Relaxed structures: Pm-3m MgPd(100) on Fm-3m HfN(100)

1 cell of MgPd(100) on 1 of HfN(100), with [001] along [011]; the film is strained by +1.6% and +1.6% in the plane and −2.1% along its normal. The learned potential PET-MAD placed the film on the substrate, for up to three pairs of terminations. DFT then relaxed up to 6 Å on each side of the interface, with the rest of the substrate held and the rest of the film rigid, and the same atoms of each slab alone.

The interface (6 Hf, 4 Mg, 6 N and 4 Pd atoms), relaxed in r2SCAN+rVV10:
20
Lattice="3.192 0 0 0 3.192 0 0 0 38.4" pbc="T T F"
N 0.007 0 7.181
Hf 1.601 1.596 7.382
N 1.6 1.595 9.52
Hf 0.002 3.191 9.541
N 0 0 11.793
Hf 1.596 1.596 11.793
N 1.596 1.596 14.001
Hf 0 0 14.061
Hf 1.595 1.596 16.243
N 3.191 0 16.404
N 1.595 1.596 18.446
Hf 3.191 0 18.646
Pd 1.595 1.596 20.614
Mg 3.191 3.192 22.058
Pd 1.595 1.595 23.598
Mg 3.192 3.191 25.134
Pd 1.596 1.595 26.659
Mg 0.001 0 28.186
Pd 1.596 1.596 29.768
Mg 3.189 0.002 31.198

The strained slab of Pm-3m MgPd(100) alone (4 Mg and 4 Pd atoms), relaxed in r2SCAN+rVV10:
8
Lattice="3.192 0 0 0 3.192 0 0 0 24" pbc="T T F"
Pd 1.597 1.594 6.658
Mg 0.001 3.19 7.998
Pd 1.597 1.593 9.608
Mg 0 3.189 11.146
Pd 1.596 1.593 12.705
Mg 0.002 3.19 14.232
Pd 1.597 1.594 15.814
Mg 3.189 3.191 17.244

The interface (6 Hf, 4 Mg, 6 N and 4 Pd atoms), relaxed in r2SCAN+rVV10:
20
Lattice="3.192 0 0 0 3.192 0 0 0 38.4" pbc="T T F"
N 0.007 0 7.23
Hf 1.601 1.596 7.431
N 1.6 1.595 9.569
Hf 0.002 3.191 9.59
N 0 0 11.842
Hf 1.596 1.596 11.842
Hf 0.001 0 14.102
N 1.597 1.596 14.059
Hf 1.597 1.595 16.311
N 0.001 3.191 16.377
N 1.597 1.595 18.572
Hf 0.001 3.191 18.564
Mg 1.598 1.594 20.765
Pd 0.002 3.19 22.139
Mg 1.599 1.593 23.718
Pd 0.003 3.189 25.265
Mg 1.599 1.593 26.812
Pd 0.006 3.19 28.312
Mg 1.6 1.592 29.893
Pd 0.003 3.188 31.24

The strained slab of Pm-3m MgPd(100) alone (4 Mg and 4 Pd atoms), relaxed in r2SCAN+rVV10:
8
Lattice="3.192 0 0 0 3.192 0 0 0 24" pbc="T T F"
Mg 1.604 1.587 6.7
Pd 0.009 3.183 8.135
Mg 1.604 1.586 9.728
Pd 0.008 3.182 11.267
Mg 1.603 1.585 12.82
Pd 0.009 3.183 14.319
Mg 1.604 1.584 15.901
Pd 0.007 3.18 17.248
